Relaxed surfaces of CaTiB2O6 (R-3)

Miller indices refer to the conventional cell with roughly a = 4.9 Å, c = 15.8 Å. A slab's termination, or an adsorbate's site, needn't be the most stable one. Unless it was free, the lattice is the bulk crystal's, which may come from another functional.

A (10-14) slab (6 B, 3 Ca, 18 O and 3 Ti atoms), relaxed in r2SCAN:
30
Lattice="4.8165 0 0 0 7.6144 0 0 0 22.6792" pbc="T T F"
O 4.452 5.436 7.737
O 1.062 1.834 7.884
B 0.08 6.532 8.322
O 3.57 2.382 8.358
Ca 2.44 4.573 8.38
O 1.475 6.805 8.403
B 0.104 2.517 8.582
Ti 2.429 0.818 8.704
O 4.056 7.439 9.018
O 0.548 3.406 9.547
O 1.921 1.071 10.473
O 3.233 4.786 10.63
O 1.028 5.486 11.242
Ca 0 0 11.34
B 2.433 2.062 11.321
Ti 0 3.807 11.34
O 3.789 2.129 11.437
B 2.383 5.553 11.358
O 1.583 2.829 12.049
O 2.896 6.544 12.206
O 4.269 4.208 13.132
O 0.761 0.175 13.661
Ti 2.387 6.796 13.975
B 4.713 5.097 14.097
O 3.341 0.81 14.276
Ca 2.376 3.041 14.3
O 1.247 5.233 14.321
B 4.736 1.082 14.357
O 3.754 5.781 14.795
O 0.365 2.178 14.942

A (10-14) slab with OH added as an adsorbate (12 B, 6 Ca, 1 H, 37 O and 6 Ti atoms, net moment 1 μB), relaxed in r2SCAN with the first 34 atoms held:
62
Lattice="4.8165 7.6144 0 -4.8165 7.6144 0 0 0 22.6792" pbc="T T F"
O -0.365 5.436 6.487
O -0.365 13.051 6.487
O 1.062 1.834 6.634
O 1.062 9.448 6.634
O -1.247 2.382 7.108
Ca -2.376 4.573 7.13
Ca 2.44 4.573 7.13
B 0.08 6.532 7.072
O -1.247 9.996 7.108
B 0.08 14.147 7.072
O -3.341 6.805 7.153
O 1.475 6.805 7.153
B 0.104 2.517 7.332
B 0.104 10.131 7.332
Ti -2.387 8.433 7.454
Ti 2.429 8.433 7.454
O -0.761 7.439 7.768
O 4.056 7.439 7.768
O 0.548 3.406 8.297
O 0.548 11.021 8.297
O -2.896 8.685 9.223
O 1.921 8.685 9.223
O -1.583 4.786 9.38
O -1.583 12.4 9.38
O 1.028 5.486 9.992
O 1.028 13.1 9.992
Ca 0 0 10.09
Ti 0 3.807 10.09
Ca 0 7.614 10.09
B -2.383 9.676 10.071
B 2.433 9.676 10.071
Ti 0 11.422 10.09
O -1.028 2.129 10.187
O -1.028 9.743 10.187
B 2.385 5.544 10.124
B -2.426 5.557 10.15
O 1.604 2.858 10.791
O 1.579 10.427 10.81
O -1.908 6.492 11.034
O 2.898 6.512 11.005
O -0.538 11.81 11.868
O -0.515 4.119 11.954
O -3.994 7.87 12.127
O 0.856 7.821 12.499
Ti 2.42 6.756 12.784
B -0.088 5.065 12.88
Ti -2.482 6.822 12.854
B -0.071 12.645 12.866
O -1.423 8.414 13.026
Ca 2.388 10.576 13.004
Ca -2.234 10.689 13
O 1.268 5.202 13.109
B -0.05 8.706 13.141
O 1.275 12.78 13.061
O 3.49 8.244 13.232
B 0.143 0.731 13.309
O -1.043 5.775 13.544
O -1.032 13.255 13.628
O 0.475 2.137 13.652
O 0.34 9.845 13.698
O -3.952 7.593 14.406
H 0.281 14.499 14.72

A (10-14) slab with OH added as an adsorbate (12 B, 6 Ca, 1 H, 37 O and 6 Ti atoms, net moment 1 μB), relaxed in r2SCAN with the first 34 atoms held:
62
Lattice="4.8165 7.6144 0 -4.8165 7.6144 0 0 0 22.6792" pbc="T T F"
O -0.365 5.436 6.487
O -0.365 13.051 6.487
O 1.062 1.834 6.634
O 1.062 9.448 6.634
O -1.247 2.382 7.108
Ca -2.376 4.573 7.13
Ca 2.44 4.573 7.13
B 0.08 6.532 7.072
O -1.247 9.996 7.108
B 0.08 14.147 7.072
O -3.341 6.805 7.153
O 1.475 6.805 7.153
B 0.104 2.517 7.332
B 0.104 10.131 7.332
Ti -2.387 8.433 7.454
Ti 2.429 8.433 7.454
O -0.761 7.439 7.768
O 4.056 7.439 7.768
O 0.548 3.406 8.297
O 0.548 11.021 8.297
O -2.896 8.685 9.223
O 1.921 8.685 9.223
O -1.583 4.786 9.38
O -1.583 12.4 9.38
O 1.028 5.486 9.992
O 1.028 13.1 9.992
Ca 0 0 10.09
Ti 0 3.807 10.09
Ca 0 7.614 10.09
B -2.383 9.676 10.071
B 2.433 9.676 10.071
Ti 0 11.422 10.09
O -1.028 2.129 10.187
O -1.028 9.743 10.187
B -2.438 5.54 10.106
B 2.408 5.598 10.17
O 1.588 2.817 10.818
O 1.58 10.449 10.785
O -1.899 6.506 10.976
O 2.882 6.543 11.031
O -0.466 11.883 11.885
O -0.607 4.077 11.952
O 0.742 7.902 12.335
O -4.038 7.75 12.389
B -0.052 4.991 12.817
Ti -2.312 6.713 12.752
B -0.061 12.778 12.853
O 1.296 5.112 12.957
O -1.519 8.384 13.032
Ca 2.197 10.614 12.979
Ca -2.168 10.731 12.988
B -0.047 0.968 13.102
Ti 2.291 6.837 13.076
O 3.421 8.569 13.088
B -0.129 8.717 13.056
O 1.298 12.873 13.11
O -0.938 5.767 13.556
O 0.167 9.88 13.631
O -0.998 13.427 13.574
O 0.703 1.891 13.785
O 1.664 7.137 14.754
H 0.8 6.808 15.025

A (10-14) slab with OH added as an adsorbate (12 B, 6 Ca, 1 H, 37 O and 6 Ti atoms, net moment 1 μB), relaxed in r2SCAN with the first 34 atoms held:
62
Lattice="4.8165 7.6144 0 -4.8165 7.6144 0 0 0 22.6792" pbc="T T F"
O -0.365 5.436 6.487
O -0.365 13.051 6.487
O 1.062 1.834 6.634
O 1.062 9.448 6.634
O -1.247 2.382 7.108
Ca -2.376 4.573 7.13
Ca 2.44 4.573 7.13
B 0.08 6.532 7.072
O -1.247 9.996 7.108
B 0.08 14.147 7.072
O -3.341 6.805 7.153
O 1.475 6.805 7.153
B 0.104 2.517 7.332
B 0.104 10.131 7.332
Ti -2.387 8.433 7.454
Ti 2.429 8.433 7.454
O -0.761 7.439 7.768
O 4.056 7.439 7.768
O 0.548 3.406 8.297
O 0.548 11.021 8.297
O -2.896 8.685 9.223
O 1.921 8.685 9.223
O -1.583 4.786 9.38
O -1.583 12.4 9.38
O 1.028 5.486 9.992
O 1.028 13.1 9.992
Ca 0 0 10.09
Ti 0 3.807 10.09
Ca 0 7.614 10.09
B -2.383 9.676 10.071
B 2.433 9.676 10.071
Ti 0 11.422 10.09
O -1.028 2.129 10.187
O -1.028 9.743 10.187
B 2.378 5.548 10.116
B -2.431 5.556 10.095
O 1.6 2.829 10.813
O 1.571 10.433 10.797
O -1.908 6.553 10.918
O 2.875 6.527 10.997
O -0.532 4.177 11.87
O -0.495 11.884 11.885
O -4.099 7.717 12.331
O 0.812 7.851 12.509
Ti -2.336 6.762 12.706
Ti 2.337 6.724 12.766
O -1.487 8.457 12.926
B -0.051 12.764 12.865
Ca 2.296 10.633 13.034
Ca -2.217 10.704 12.999
B -0.073 0.919 13.102
B -0.126 4.814 13.099
O 1.298 5.186 13.121
O 3.38 8.47 13.13
B -0.112 8.734 13.112
O 1.298 12.862 13.106
O -0.973 5.933 13.479
O -1.012 13.429 13.576
O 0.228 9.869 13.707
O 0.72 1.826 13.781
O -0.478 3.753 14.162
H -0.27 4.045 15.054

A (10-14) slab (12 B, 6 Ca, 36 O and 6 Ti atoms), relaxed in r2SCAN with the first 34 atoms held:
60
Lattice="4.8165 7.6144 0 -4.8165 7.6144 0 0 0 22.6792" pbc="T T F"
O -0.365 5.436 6.487
O -0.365 13.051 6.487
O 1.062 1.834 6.634
O 1.062 9.448 6.634
O -1.247 2.382 7.108
Ca -2.376 4.573 7.13
Ca 2.44 4.573 7.13
B 0.08 6.532 7.072
O -1.247 9.996 7.108
B 0.08 14.147 7.072
O -3.341 6.805 7.153
O 1.475 6.805 7.153
B 0.104 2.517 7.332
B 0.104 10.131 7.332
Ti -2.387 8.433 7.454
Ti 2.429 8.433 7.454
O -0.761 7.439 7.768
O 4.056 7.439 7.768
O 0.548 3.406 8.297
O 0.548 11.021 8.297
O -2.896 8.685 9.223
O 1.921 8.685 9.223
O -1.583 4.786 9.38
O -1.583 12.4 9.38
O 1.028 5.486 9.992
O 1.028 13.1 9.992
Ca 0 0 10.09
Ti 0 3.807 10.09
Ca 0 7.614 10.09
B -2.383 9.676 10.071
B 2.433 9.676 10.071
Ti 0 11.422 10.09
O -1.028 2.129 10.187
O -1.028 9.743 10.187
B -2.433 5.553 10.108
B 2.383 5.553 10.108
O 1.583 2.829 10.798
O 1.583 10.443 10.799
O -1.92 6.545 10.955
O 2.896 6.544 10.955
O -0.547 4.212 11.882
O -0.547 11.827 11.881
O -4.055 7.79 12.409
O 0.76 7.79 12.41
Ti -2.428 6.797 12.724
Ti 2.388 6.796 12.725
B -0.102 5.099 12.848
B -0.102 12.714 12.847
O -1.477 8.426 13.023
O 3.342 8.425 13.024
Ca -2.439 10.654 13.05
Ca 2.376 10.656 13.049
B -0.08 1.083 13.104
O 1.249 5.234 13.072
B -0.081 8.698 13.104
O 1.248 12.848 13.072
O -1.06 5.785 13.546
O -1.06 13.399 13.545
O 0.364 2.18 13.688
O 0.363 9.795 13.688
